Relaxed point defects in CsLu2CuTeSe3 (Cmcm)

Each is one defect in a periodic cell, named by the atoms that it adds and removes. Nearby atoms may have rearranged, and its site needn't be the most stable one. Unless it was free, the lattice is the bulk crystal's, which may come from another functional.

Te in place of one Cs atom (Cs5Cu6Lu12Se18Te7, charge -2, atomic moments summing to 0.6 μB), relaxed in r2SCAN+rVV10:
48
Lattice="-6.2305 -7.3143 0 6.2305 -7.3143 0 0 0 14.3161" pbc="T T T"
Lu -4.188 -9.434 0.973
Lu 0.001 -9.373 0.968
Lu 4.175 -9.439 0.973
Se -2.065 -11.083 1.462
Se 2.051 -11.092 1.465
Se -0.009 -3.939 1.528
Te -0.045 -13.177 3.578
Cu -2.062 -9.831 3.579
Cu 2.049 -9.836 3.579
Se -4.2 -8.627 3.58
Se 4.186 -8.631 3.579
Se -0.005 -8.448 3.579
Cs -2.339 -5.818 3.579
Cs 2.316 -5.822 3.579
Cu -0.008 -2.638 3.579
Se -0.01 -3.939 5.631
Se -2.065 -11.083 5.696
Se 2.051 -11.092 5.694
Lu -4.188 -9.434 6.187
Lu 0.001 -9.372 6.19
Lu 4.175 -9.438 6.185
Te -2.111 -7.31 7.169
Te 2.1 -7.303 7.168
Te -0.007 -0.063 7.286
Lu -4.197 -5.223 8.089
Lu -0.015 -5.244 8.11
Lu 4.177 -5.222 8.09
Se -0.004 -10.757 8.703
Se -2.079 -3.496 8.688
Se 2.067 -3.498 8.686
Cu -0.01 -12.112 10.737
Cs -2.116 -8.823 10.738
Cs 2.103 -8.822 10.737
Se -4.166 -6.09 10.737
Se -0.009 -6.142 10.737
Se 4.149 -6.09 10.737
Cu -2.072 -4.834 10.737
Cu 2.053 -4.834 10.737
Cs -0.006 -1.515 10.737
Se -0.004 -10.757 12.771
Se -2.079 -3.495 12.786
Se 2.067 -3.498 12.788
Lu -4.196 -5.223 13.385
Lu -0.015 -5.244 13.365
Lu 4.177 -5.221 13.385
Te -0.007 -0.063 14.187
Te -2.111 -7.31 14.305
Te 2.1 -7.304 14.306

Te in place of one Lu atom (Cs6Cu6Lu11Se18Te7, charge +1), relaxed in r2SCAN+rVV10:
48
Lattice="-6.2305 -7.3143 0 6.2305 -7.3143 0 0 0 14.3161" pbc="T T T"
Te 0.004 -14.611 -0.001
Te 2.105 -7.279 0.093
Te 0.002 -9.35 0.834
Lu -4.203 -9.408 0.97
Lu 4.218 -9.381 0.987
Se -2.011 -11.101 1.503
Se 2.024 -11.071 1.524
Se -0.005 -3.891 1.542
Se -0.011 -8.554 3.549
Cs 0.007 -13.106 3.583
Cu -2.125 -9.801 3.631
Cu 2.12 -9.775 3.649
Se -4.18 -8.537 3.579
Se 4.183 -8.523 3.597
Cs -2.11 -5.819 3.568
Cs 2.094 -5.809 3.614
Cu -0.002 -2.532 3.582
Se -2.087 -11.168 5.63
Se 2.09 -11.168 5.633
Se -0.006 -3.865 5.632
Lu -4.164 -9.425 6.208
Lu 0.005 -9.433 6.22
Lu 4.172 -9.422 6.221
Te -2.07 -7.33 7.137
Te -6.227 -7.316 7.163
Te 2.066 -7.338 7.166
Lu -4.134 -5.231 8.074
Lu -0.012 -5.218 8.114
Lu 4.124 -5.231 8.065
Se 0 -10.833 8.648
Se -2.077 -3.474 8.701
Se 2.07 -3.48 8.687
Cu -0.003 -12.194 10.656
Cs -2.078 -8.829 10.703
Cs 2.065 -8.821 10.74
Se -4.141 -6.067 10.744
Se 4.137 -6.077 10.729
Cu 2.048 -4.8 10.745
Cs 0.003 -1.496 10.73
Se -0.006 -6.108 10.755
Cu -2.056 -4.79 10.762
Se 0.001 -10.862 12.749
Se -2.075 -3.452 12.816
Se 2.07 -3.461 12.795
Lu -0.004 -5.183 13.348
Lu 4.132 -5.213 13.318
Lu -4.134 -5.21 13.351
Te -2.109 -7.346 14.285

Te in place of one Lu atom (Cs6Cu6Lu11Se18Te7, charge -1), loosely relaxed in r2SCAN+rVV10:
48
Lattice="-6.2305 -7.3143 0 6.2305 -7.3143 0 0 0 14.3161" pbc="T T T"
Te 2.207 -7.109 0.08
Te 0.014 -8.986 0.727
Lu -4.147 -9.38 0.952
Lu 4.166 -9.354 0.969
Se -1.903 -10.914 1.414
Se 1.918 -10.889 1.444
Se -0.002 -3.84 1.525
Cs 0.009 -13.045 3.492
Cs -2.13 -5.788 3.518
Cu -1.999 -9.739 3.639
Se -4.157 -8.547 3.584
Se 4.168 -8.528 3.603
Cs 2.122 -5.779 3.575
Cu 0 -2.512 3.59
Cu 2.011 -9.72 3.661
Se -0.001 -8.389 4.009
Se -2.097 -11.212 5.638
Se 2.103 -11.216 5.64
Se -0.006 -3.881 5.632
Lu -4.14 -9.451 6.196
Lu 4.146 -9.451 6.205
Lu 0.01 -9.507 6.329
Te 0.003 -0.041 7.101
Te -2.102 -7.35 7.212
Te 2.091 -7.359 7.232
Lu -4.157 -5.273 8.104
Lu -0.012 -5.259 8.111
Lu 4.143 -5.279 8.095
Se -0.005 -10.903 8.736
Se -2.081 -3.5 8.692
Se 2.076 -3.508 8.68
Cu -0.016 -12.391 10.633
Cs -2.022 -8.861 10.729
Se -4.082 -6.21 10.696
Se 4.067 -6.236 10.679
Cu 2.071 -4.831 10.736
Cs 0.004 -1.524 10.699
Cs 2.002 -8.863 10.766
Se -0.007 -6.102 10.761
Cu -2.078 -4.814 10.751
Se -0.017 -10.984 12.513
Se -2.083 -3.421 12.775
Se 2.077 -3.437 12.756
Lu -4.211 -5.158 13.249
Lu 4.198 -5.184 13.229
Lu -0.009 -5.137 13.344
Te 0.007 -14.618 14.29
Te -2.218 -7.179 14.274

Te in place of one Lu atom (Cs6Cu6Lu11Se18Te7, charge -3), loosely relaxed in r2SCAN+rVV10:
48
Lattice="-6.2305 -7.3143 0 6.2305 -7.3143 0 0 0 14.3161" pbc="T T T"
Te -0.026 -7.703 0.217
Lu -4.181 -9.598 1.037
Lu 4.18 -9.567 1.026
Se -2.101 -11.15 1.549
Se 2.105 -11.138 1.552
Se -0.01 -3.978 1.568
Cs 0.003 -13.096 3.467
Cs -2.067 -5.974 3.468
Cs 2.066 -5.968 3.48
Cu -2.075 -9.854 3.592
Cu 2.08 -9.85 3.597
Se -4.192 -8.594 3.642
Se 4.197 -8.587 3.641
Cu 0 -2.58 3.58
Se 0.001 -8.628 3.773
Se -2.11 -11.265 5.644
Se 2.118 -11.264 5.643
Se 0.003 -3.945 5.623
Lu -4.132 -9.494 6.197
Lu 0.012 -9.498 6.204
Lu 4.157 -9.494 6.197
Te 0.007 -0.044 7.144
Te -2.102 -7.358 7.19
Te 2.098 -7.363 7.195
Lu -0.006 -5.258 8.097
Lu -4.174 -5.236 8.144
Lu 4.16 -5.241 8.14
Se -0.004 -10.796 8.703
Se -2.064 -3.481 8.697
Se 2.067 -3.481 8.695
Se -4.163 -6.077 10.718
Se 0.001 -6.105 10.686
Se 4.156 -6.085 10.715
Cu -2.078 -4.833 10.743
Cu 2.078 -4.833 10.744
Cu -0.004 -12.101 10.767
Cs -2.086 -8.779 10.799
Cs 2.088 -8.788 10.805
Cs -0.004 -1.465 10.762
Se -0.009 -10.688 12.693
Se -2.06 -3.478 12.766
Se 2.071 -3.468 12.759
Lu 0.014 -5.172 13.312
Lu 1.934 -12.323 13.406
Lu 4.282 -5.025 13.395
Te -0.001 -14.625 14.283
Te -2.829 -7.329 14.255
Te 2.764 -7.311 14.267

Te in place of one Lu atom (Cs6Cu6Lu11Se18Te7, charge -2, atomic moments summing to 0.6 μB), loosely relaxed in r2SCAN+rVV10:
48
Lattice="-6.2305 -7.3143 0 6.2305 -7.3143 0 0 0 14.3161" pbc="T T T"
Te -0.027 -7.791 0.223
Lu 4.201 -9.616 1.046
Lu -4.198 -9.643 1.056
Se -2.106 -11.175 1.547
Se 2.113 -11.164 1.55
Se -0.006 -4.069 1.573
Cs 0.005 -13.106 3.481
Cu -2.063 -9.854 3.576
Cu 2.065 -9.845 3.577
Se -4.202 -8.622 3.629
Se 4.206 -8.614 3.628
Cs -2.109 -5.954 3.558
Cs 2.108 -5.951 3.563
Cu -0.001 -2.632 3.567
Se -0.001 -8.598 3.696
Se -2.095 -11.233 5.641
Se 2.1 -11.226 5.642
Se 0.002 -3.944 5.636
Lu -4.141 -9.488 6.207
Lu 0.005 -9.452 6.17
Lu 4.165 -9.484 6.207
Te 0.006 -0.029 7.144
Te 2.101 -7.356 7.194
Te -2.104 -7.35 7.19
Lu -0.005 -5.265 8.105
Lu -4.174 -5.223 8.129
Lu 4.159 -5.229 8.129
Se -0.003 -10.786 8.672
Se -2.055 -3.492 8.698
Se 2.056 -3.492 8.698
Cs -2.125 -8.784 10.743
Se 0.001 -6.131 10.717
Se 4.161 -6.052 10.73
Se -4.168 -6.046 10.73
Cs -0.003 -1.451 10.748
Cu -0.003 -12.054 10.761
Cs 2.123 -8.793 10.751
Cu -2.062 -4.831 10.751
Cu 2.062 -4.828 10.753
Se -0.011 -10.643 12.697
Se -2.046 -3.463 12.767
Se 2.058 -3.446 12.759
Lu 0.018 -5.157 13.3
Lu -1.96 -12.321 13.385
Lu 1.941 -12.306 13.394
Te -2.811 -7.347 14.278
Te 2.757 -7.331 14.29
Te 6.225 -7.308 14.287

Te in place of one Cu atom (Cs6Cu5Lu12Se18Te7, charge +3), loosely relaxed in r2SCAN+rVV10:
48
Lattice="-6.2305 -7.3143 0 6.2305 -7.3143 0 0 0 14.3161" pbc="T T T"
Te -2.028 -7.272 0.012
Te 0.007 -0.04 0.088
Lu -3.966 -9.347 0.789
Lu 3.963 -9.337 0.794
Lu 0.006 -9.453 0.941
Se -2.066 -11.211 1.49
Se 2.062 -11.212 1.498
Se -0.008 -3.608 1.53
Cs -0.001 -13.104 3.58
Cu -1.758 -10.038 3.579
Cu 1.767 -10.03 3.583
Se -3.663 -8.606 3.579
Se 3.662 -8.587 3.579
Se -0.002 -8.487 3.58
Cs -1.995 -5.674 3.578
Cs 1.987 -5.675 3.579
Te 0.002 -2.001 3.58
Se -0.006 -3.61 5.631
Se -2.066 -11.216 5.666
Se 2.061 -11.212 5.666
Lu 0.001 -9.454 6.22
Lu -3.961 -9.346 6.371
Lu 3.965 -9.338 6.363
Te 0.002 -0.04 7.072
Te -2.023 -7.265 7.152
Te 2.013 -7.265 7.164
Lu -4.199 -5.238 8.138
Lu 4.19 -5.239 8.138
Lu -0.009 -5.303 8.219
Se -0.002 -10.786 8.707
Se -2.053 -3.529 8.681
Se 2.047 -3.532 8.686
Cu -0.005 -12.143 10.739
Cs -2.111 -8.858 10.735
Cs 2.108 -8.863 10.738
Se -0.006 -6.176 10.737
Se -4.165 -6.129 10.738
Se 4.157 -6.131 10.738
Cu -2.081 -4.857 10.738
Cu 2.072 -4.861 10.738
Cs -0.006 -1.515 10.738
Se -0.004 -10.785 12.769
Se -2.052 -3.528 12.793
Se 2.05 -3.53 12.79
Lu -0.008 -5.303 13.258
Lu -4.199 -5.235 13.339
Lu 4.189 -5.24 13.338
Te 2.014 -7.265 14.314

Te in place of one Cu atom (Cs6Cu5Lu12Se18Te7, charge +1), relaxed in r2SCAN+rVV10:
48
Lattice="-6.2305 -7.3143 0 6.2305 -7.3143 0 0 0 14.3161" pbc="T T T"
Te -0.009 -0.052 0.103
Lu -4.143 -9.499 0.907
Lu 4.128 -9.502 0.876
Lu -0.001 -9.447 0.904
Se -0.018 -3.978 1.325
Se -2.055 -11.245 1.489
Se 2.037 -11.242 1.489
Cu 1.748 -10.024 3.549
Cu -1.685 -10.071 3.552
Se -3.564 -8.562 3.569
Se 3.661 -8.565 3.559
Se 0.006 -8.46 3.556
Cs 1.997 -5.652 3.571
Cs -1.995 -5.627 3.572
Cs -0.008 -13.06 3.673
Te 0.073 -1.784 3.782
Se -2.111 -11.13 5.682
Se 2.083 -11.136 5.675
Se -0.007 -3.701 5.65
Lu -0.006 -9.406 6.207
Lu -4.109 -9.26 6.302
Lu 4.087 -9.278 6.28
Te -2.047 -7.251 7.149
Te 2.04 -7.257 7.15
Te -0.017 -14.591 7.296
Lu -4.178 -5.183 8.142
Lu 4.156 -5.178 8.148
Lu -0.003 -5.249 8.182
Se -0.004 -10.747 8.7
Se -2.055 -3.468 8.667
Se 2.049 -3.461 8.678
Cu -0.011 -12.141 10.712
Cs -2.097 -8.847 10.741
Cs 2.086 -8.848 10.738
Se -4.17 -6.129 10.719
Se -0.006 -6.143 10.682
Se 4.15 -6.125 10.724
Cu -2.087 -4.85 10.7
Cu 2.07 -4.841 10.715
Cs -0.01 -1.536 10.807
Se -0.005 -10.829 12.765
Se -2.109 -3.55 12.758
Se 2.087 -3.543 12.772
Lu -4.187 -5.282 13.341
Lu -0.015 -5.338 13.315
Lu 4.156 -5.27 13.343
Te -2.103 -7.384 14.286
Te 2.084 -7.379 14.284

Te in place of one Cu atom (Cs6Cu5Lu12Se18Te7, charge +2, atomic moments summing to 0.6 μB), relaxed in r2SCAN+rVV10:
48
Lattice="-6.2305 -7.3143 0 6.2305 -7.3143 0 0 0 14.3161" pbc="T T T"
Te 0.001 -0.014 0.038
Lu -4.054 -9.375 0.83
Lu 4.056 -9.368 0.833
Lu 0.001 -9.432 0.931
Se -0.01 -3.757 1.431
Se -2.071 -11.197 1.489
Se 2.065 -11.194 1.49
Cs -0.003 -13.076 3.578
Cu -1.751 -10.041 3.581
Cu 1.761 -10.032 3.581
Se -3.642 -8.572 3.58
Se 3.649 -8.563 3.58
Se -0.001 -8.478 3.581
Cs -1.991 -5.656 3.58
Cs 1.985 -5.655 3.58
Te 0.009 -1.879 3.572
Se -2.07 -11.2 5.672
Se 2.063 -11.197 5.67
Se -0.009 -3.766 5.734
Lu 0.002 -9.433 6.231
Lu -4.055 -9.38 6.328
Lu 4.057 -9.375 6.326
Te 0.002 -0.017 7.116
Te -2.062 -7.304 7.164
Te 2.054 -7.304 7.168
Lu -4.185 -5.231 8.142
Lu 4.173 -5.236 8.142
Lu -0.008 -5.29 8.169
Se -0.003 -10.791 8.703
Se -2.07 -3.513 8.694
Se 2.067 -3.516 8.696
Cu -0.006 -12.145 10.739
Cs -2.093 -8.846 10.738
Cs 2.087 -8.847 10.738
Se -4.166 -6.13 10.739
Se -0.006 -6.135 10.738
Se 4.158 -6.132 10.738
Cu -2.084 -4.845 10.739
Cu 2.074 -4.849 10.738
Cs -0.004 -1.53 10.737
Se -0.003 -10.789 12.773
Se -2.068 -3.511 12.784
Se 2.065 -3.515 12.781
Lu -0.009 -5.29 13.304
Lu -4.184 -5.229 13.334
Lu 4.173 -5.234 13.334
Te -2.062 -7.3 14.314
Te 2.053 -7.301 14.307

Cs in place of one Se atom (Cs7Cu6Lu12Se17Te6, charge +1), loosely relaxed in r2SCAN+rVV10:
48
Lattice="-6.2305 -7.3143 0 6.2305 -7.3143 0 0 0 14.3161" pbc="T T T"
Te -2.065 -7.318 0.041
Te 2.065 -7.32 0.053
Lu 0.001 -9.552 0.688
Lu -4.177 -9.433 0.951
Lu 4.191 -9.437 0.952
Se -2.048 -11.131 1.445
Se 2.04 -11.128 1.447
Se 0.002 -3.918 1.568
Cs 0.005 -7.156 3.275
Cs 0.023 -13.306 3.573
Cu -1.19 -10.112 3.568
Cu 1.16 -10.13 3.569
Se -4.018 -8.662 3.568
Se 4.039 -8.667 3.567
Cu 0.015 -2.461 3.566
Cs -2.633 -5.476 3.672
Cs 2.635 -5.484 3.669
Se -0.001 -3.889 5.58
Se -2.02 -11.047 5.729
Se 2.012 -11.043 5.73
Lu -4.177 -9.396 6.203
Lu 4.189 -9.393 6.204
Lu 0 -9.412 6.413
Te -2.07 -7.254 7.064
Te 2.064 -7.259 7.054
Te 0 -14.62 7.161
Lu -4.156 -5.204 8.125
Lu -0.002 -5.183 8.107
Lu 4.143 -5.208 8.124
Se -2.076 -3.446 8.679
Se 2.076 -3.444 8.681
Se -0.002 -10.812 8.764
Cu -0.007 -12.281 10.7
Cs -2.066 -8.824 10.734
Cs 2.059 -8.822 10.733
Se -4.112 -6.14 10.721
Se -0.004 -6.093 10.722
Se 4.105 -6.145 10.72
Cu -2.068 -4.801 10.724
Cu 2.06 -4.804 10.723
Cs -0.001 -1.515 10.741
Se -0.002 -10.884 12.677
Se -2.091 -3.479 12.787
Se 2.087 -3.479 12.786
Lu -4.147 -5.266 13.34
Lu 4.134 -5.266 13.338
Lu -0.005 -5.199 13.338
Te -0.003 -0.031 14.306

Cs in place of one Se atom (Cs7Cu6Lu12Se17Te6, charge +3), loosely relaxed in r2SCAN+rVV10:
48
Lattice="-6.2305 -7.3143 0 6.2305 -7.3143 0 0 0 14.3161" pbc="T T T"
Te -2.049 -7.254 0.091
Te 2.041 -7.249 0.103
Lu 0.003 -9.408 0.301
Lu -4.186 -9.368 0.908
Lu 4.196 -9.368 0.906
Se -1.929 -10.958 1.479
Se 1.933 -10.966 1.474
Se -0.001 -3.842 1.533
Cs 0.001 -13.041 3.572
Cu -2.674 -10.131 3.566
Cu 2.681 -10.143 3.565
Se -4.23 -8.443 3.565
Cs 0.012 -8.369 3.567
Se 4.218 -8.439 3.564
Cs -2.252 -5.658 3.567
Cs 2.257 -5.642 3.567
Cu -0.01 -2.491 3.564
Se -0.002 -3.84 5.597
Se -1.93 -10.959 5.653
Se 1.935 -10.968 5.658
Lu -4.185 -9.368 6.221
Lu 4.195 -9.366 6.222
Lu 0.005 -9.412 6.841
Te 2.045 -7.244 7.039
Te -2.052 -7.249 7.051
Te 0.001 -14.587 7.152
Lu -4.098 -5.262 8.124
Lu 4.092 -5.263 8.123
Lu -0.006 -5.134 8.126
Se -2.105 -3.439 8.67
Se 2.103 -3.442 8.669
Se -0.003 -10.947 8.899
Cu -0.005 -12.473 10.728
Cs -2.071 -8.813 10.725
Cs 2.066 -8.814 10.724
Se -4.073 -6.172 10.727
Se 4.068 -6.176 10.727
Se -0.002 -6.073 10.724
Cu -2.065 -4.777 10.724
Cu 2.061 -4.779 10.725
Cs 0 -1.53 10.73
Se -0.003 -10.948 12.559
Se -2.108 -3.444 12.781
Se 2.106 -3.447 12.783
Lu -4.099 -5.269 13.332
Lu 4.092 -5.269 13.333
Lu -0.006 -5.139 13.32
Te -0.001 -14.585 14.303

Cs in place of one Se atom (Cs7Cu6Lu12Se17Te6, charge +2, atomic moments summing to 0.5 μB), loosely relaxed in r2SCAN+rVV10:
48
Lattice="-6.2305 -7.3143 0 6.2305 -7.3143 0 0 0 14.3161" pbc="T T T"
Te -2.066 -7.274 0.079
Te 2.066 -7.27 0.094
Lu 0.005 -9.467 0.5
Lu -4.173 -9.413 0.949
Lu 4.185 -9.416 0.952
Se -1.964 -11.053 1.423
Se 1.96 -11.055 1.434
Se 0.002 -3.897 1.569
Cs 0.004 -7.359 3.448
Cs -0.005 -13.358 3.569
Cu 1.192 -10.288 3.577
Cu -1.285 -10.237 3.574
Se -3.994 -8.663 3.569
Se 4.021 -8.664 3.566
Cs -2.557 -5.432 3.606
Cs 2.59 -5.426 3.606
Cu 0.016 -2.424 3.562
Se 0.003 -3.867 5.578
Se -1.963 -11.014 5.732
Se 1.962 -11.017 5.724
Lu -4.178 -9.384 6.203
Lu 4.192 -9.382 6.196
Lu 0.005 -9.405 6.607
Te -2.067 -7.24 7.039
Te 2.067 -7.236 7.026
Te 0.002 -14.625 7.17
Lu -4.143 -5.247 8.131
Lu -0.006 -5.158 8.108
Lu 4.135 -5.247 8.132
Se -2.108 -3.447 8.665
Se 2.104 -3.449 8.669
Se -0.001 -10.855 8.826
Cu -0.005 -12.359 10.7
Cs -2.066 -8.803 10.733
Cs 2.063 -8.804 10.732
Se -4.103 -6.159 10.723
Se 4.098 -6.163 10.721
Se -0.003 -6.068 10.724
Cu -2.076 -4.786 10.724
Cu 2.07 -4.79 10.725
Cs -0.001 -1.539 10.736
Se -0.001 -10.895 12.609
Se -2.109 -3.472 12.797
Se 2.108 -3.471 12.794
Lu -4.14 -5.274 13.326
Lu 4.133 -5.275 13.321
Lu -0.003 -5.179 13.344
Te -0.001 -0.026 14.289

Cs in place of one Te atom (Cs7Cu6Lu12Se18Te5, charge +1), relaxed in r2SCAN+rVV10:
48
Lattice="-6.2305 -7.3143 0 6.2305 -7.3143 0 0 0 14.3161" pbc="T T T"
Te -2.197 -7.3 0.007
Lu 0.005 -9.278 0.864
Lu -3.844 -9.645 1.099
Lu 3.848 -9.65 1.09
Se -1.898 -11.344 1.546
Se 1.894 -11.347 1.543
Se 0.003 -3.707 1.49
Cu -2.051 -9.908 3.562
Cu 2.056 -9.905 3.559
Se -4.107 -8.576 3.574
Se 0.002 -8.59 3.56
Se 4.116 -8.581 3.567
Cs -2.03 -5.833 3.575
Cs 2.034 -5.838 3.573
Cu 0.009 -2.508 3.603
Cs 0.001 -13.223 3.702
Se -2.076 -11.193 5.633
Se 2.074 -11.19 5.632
Se 0.001 -3.864 5.639
Lu -4.142 -9.451 6.21
Lu 0.004 -9.432 6.2
Lu 4.153 -9.45 6.206
Te 0.001 -0.013 7.107
Te -2.089 -7.341 7.161
Te 2.087 -7.344 7.163
Lu -0.004 -5.264 8.108
Lu -4.175 -5.239 8.103
Lu 4.162 -5.243 8.103
Se -0.002 -10.809 8.681
Se -2.096 -3.513 8.669
Se 2.096 -3.51 8.673
Cs -0.006 -1.484 10.441
Cu -0.008 -12.151 10.72
Cs -2.026 -8.807 10.733
Cs 2.024 -8.812 10.731
Se -4.13 -6.085 10.78
Se -0.001 -6.051 10.766
Se 4.123 -6.085 10.78
Cu -2.071 -4.754 10.772
Cu 2.065 -4.749 10.778
Se -0.001 -10.903 12.816
Se -1.888 -3.257 12.76
Se 1.891 -3.256 12.764
Lu -3.841 -4.94 13.25
Lu 3.84 -4.942 13.249
Lu -0.004 -5.334 13.447
Cs -0.003 -0.134 13.889
Te 2.197 -7.31 14.314

Cs in place of one Te atom (Cs7Cu6Lu12Se18Te5, charge +3), relaxed in r2SCAN+rVV10:
48
Lattice="-6.2305 -7.3143 0 6.2305 -7.3143 0 0 0 14.3161" pbc="T T T"
Te -2.232 -7.282 0.022
Te 2.234 -7.291 0.009
Lu 0.003 -9.367 0.976
Lu -3.893 -9.662 1.172
Lu 3.898 -9.664 1.17
Se 1.92 -11.35 1.539
Se -1.918 -11.35 1.542
Se 0.001 -3.746 1.489
Cu -2.042 -9.904 3.573
Cu 2.048 -9.901 3.572
Se -4.109 -8.579 3.589
Se 0.002 -8.592 3.569
Se 4.116 -8.581 3.587
Cs -2.033 -5.852 3.635
Cs 2.038 -5.855 3.631
Cu 0.007 -2.516 3.593
Cs 0.002 -13.221 3.716
Se -2.07 -11.19 5.631
Se 2.069 -11.186 5.63
Se 0.001 -3.848 5.642
Lu -4.131 -9.455 6.252
Lu 4.143 -9.453 6.251
Lu 0.003 -9.444 6.252
Te -0.001 -0.013 7.071
Te -2.08 -7.35 7.169
Te 2.08 -7.352 7.168
Lu -4.176 -5.265 8.064
Lu -0.003 -5.276 8.063
Lu 4.163 -5.268 8.064
Se -0.002 -10.848 8.696
Se -2.108 -3.553 8.675
Se 2.109 -3.552 8.68
Cs -0.003 -1.512 10.307
Cs -2.028 -8.786 10.675
Cs 2.025 -8.789 10.671
Cu -0.009 -12.139 10.763
Se -4.14 -6.086 10.813
Se 4.132 -6.086 10.816
Se -0.001 -6.042 10.783
Cu -2.066 -4.759 10.781
Cu 2.057 -4.749 10.79
Se -0.001 -10.822 12.83
Se -1.898 -3.214 12.768
Se 1.901 -3.209 12.769
Lu -3.886 -4.872 13.206
Lu 3.882 -4.875 13.21
Lu -0.003 -5.219 13.355
Cs 0.001 -0.215 13.647

Cs in place of one Te atom (Cs7Cu6Lu12Se18Te5, charge +2, atomic moments summing to 0.4 μB), loosely relaxed in r2SCAN+rVV10:
48
Lattice="-6.2305 -7.3143 0 6.2305 -7.3143 0 0 0 14.3161" pbc="T T T"
Te -2.223 -7.288 0.023
Te 2.226 -7.299 0.006
Lu 0.007 -9.309 0.92
Lu 3.887 -9.65 1.137
Lu -3.877 -9.646 1.142
Se -1.913 -11.331 1.547
Se 1.914 -11.333 1.544
Se 0.004 -3.733 1.504
Cu -2.046 -9.903 3.576
Cu 2.051 -9.901 3.572
Se -4.107 -8.577 3.593
Se 0.001 -8.587 3.572
Se 4.114 -8.579 3.588
Cs -2.033 -5.839 3.601
Cs 2.038 -5.842 3.599
Cu 0.007 -2.51 3.602
Cs 0 -13.214 3.673
Se -2.073 -11.198 5.636
Se 2.07 -11.194 5.634
Se 0.002 -3.857 5.643
Lu -4.133 -9.458 6.234
Lu 4.146 -9.458 6.23
Lu 0.002 -9.444 6.226
Te 0 -0.011 7.083
Te 2.09 -7.351 7.167
Te -2.092 -7.35 7.168
Lu -4.175 -5.258 8.085
Lu -0.004 -5.273 8.083
Lu 4.163 -5.26 8.087
Se -0.002 -10.836 8.69
Se -2.105 -3.539 8.67
Se 2.104 -3.537 8.675
Cs -0.004 -1.505 10.354
Cu -0.007 -12.147 10.749
Cs -2.028 -8.798 10.707
Cs 2.026 -8.802 10.705
Se -4.136 -6.087 10.797
Se 4.128 -6.085 10.801
Se -0.001 -6.045 10.773
Cu -2.068 -4.757 10.78
Cu 2.06 -4.748 10.786
Se -0.002 -10.855 12.822
Se -1.902 -3.238 12.762
Se 1.904 -3.232 12.765
Lu -3.869 -4.908 13.236
Lu 3.863 -4.907 13.239
Lu -0.003 -5.28 13.409
Cs 0.002 -0.184 13.681

Lu in place of one Se atom (Cs6Cu6Lu13Se17Te6, charge +1, atomic moments summing to 1.1 μB), loosely relaxed in r2SCAN+rVV10:
48
Lattice="-6.2305 -7.3143 0 6.2305 -7.3143 0 0 0 14.3161" pbc="T T T"
Te -0.007 -0.137 -0.001
Te -2.109 -7.385 0.059
Te 2.091 -7.374 0.122
Lu 0.015 -9.738 0.721
Lu -4.158 -9.534 0.995
Lu 4.16 -9.548 1.002
Se 2.063 -11.28 1.553
Se -2.058 -11.244 1.586
Se 0.008 -4.113 1.643
Lu -0.059 -7.018 2.179
Cu 1.19 -9.563 3.494
Cu -1.273 -9.505 3.487
Cs 0.004 -13.25 3.587
Se -3.986 -8.652 3.573
Se 4.068 -8.682 3.573
Cu 0.05 -2.504 3.558
Cs -2.354 -5.673 3.879
Cs 2.343 -5.733 3.863
Se -1.988 -11.01 5.622
Se 1.967 -10.979 5.603
Se 0.009 -3.808 5.653
Lu -4.137 -9.373 6.247
Lu 4.153 -9.372 6.243
Lu -0.01 -9.278 6.336
Te -0.001 -14.587 7.147
Te -2.105 -7.252 7.229
Te 2.098 -7.258 7.225
Lu -0.002 -5.173 8.13
Lu 4.18 -5.155 8.111
Lu -4.191 -5.144 8.098
Se -0.003 -10.718 8.719
Se -2.091 -3.441 8.694
Se 2.093 -3.444 8.702
Cu -0.002 -12.234 10.636
Se -4.131 -6.121 10.696
Se 0.002 -6.115 10.729
Se 4.129 -6.121 10.72
Cu -2.066 -4.819 10.737
Cu 2.066 -4.817 10.744
Cs -0.002 -1.523 10.741
Cs -2.086 -8.825 10.783
Cs 2.087 -8.829 10.794
Se -0.009 -10.927 12.658
Se -2.077 -3.535 12.829
Se 2.09 -3.512 12.826
Lu 0.021 -5.255 13.326
Lu -4.173 -5.318 13.36
Lu 4.151 -5.318 13.387

Lu in place of one Se atom (Cs6Cu6Lu13Se17Te6, charge +3, atomic moments summing to 0.9 μB), relaxed in r2SCAN+rVV10:
48
Lattice="-6.2305 -7.3143 0 6.2305 -7.3143 0 0 0 14.3161" pbc="T T T"
Lu 0.001 -9.105 0.464
Lu -4.18 -9.361 0.905
Lu 4.199 -9.358 0.904
Se -1.911 -11.002 1.543
Se 1.898 -10.978 1.539
Se 0.002 -3.826 1.513
Cs 0.016 -13.352 3.575
Cu -2.862 -10.314 3.574
Cu 2.817 -10.256 3.574
Lu -0.023 -10.229 3.571
Se -4.214 -8.491 3.574
Se 4.254 -8.499 3.574
Cs -1.935 -5.966 3.573
Cs 1.897 -6.025 3.574
Cu 0.032 -2.546 3.574
Se -1.911 -11.003 5.603
Se 1.897 -10.98 5.606
Se 0.001 -3.825 5.634
Lu -4.18 -9.36 6.243
Lu 4.196 -9.358 6.245
Lu 0.001 -9.106 6.679
Te 0.002 -14.586 7.153
Te -2.138 -7.187 7.154
Te 2.136 -7.19 7.155
Lu -4.173 -5.185 8.148
Lu 4.165 -5.192 8.149
Lu -0.001 -5.103 8.138
Se -2.124 -3.406 8.666
Se 2.128 -3.408 8.668
Se -0.005 -10.78 8.766
Cu -0.005 -12.173 10.73
Cs -2.076 -8.729 10.731
Cs 2.069 -8.733 10.731
Se -4.141 -6.07 10.73
Se 4.139 -6.08 10.73
Se -0.002 -5.999 10.731
Cu -2.095 -4.736 10.733
Cu 2.095 -4.742 10.732
Cs 0.004 -1.473 10.732
Se -0.005 -10.779 12.694
Se -2.123 -3.405 12.797
Se 2.127 -3.408 12.795
Lu -4.173 -5.184 13.31
Lu 4.165 -5.191 13.309
Lu -0.002 -5.106 13.324
Te 0.003 -14.585 14.313
Te -2.139 -7.186 14.308
Te 2.138 -7.189 14.308
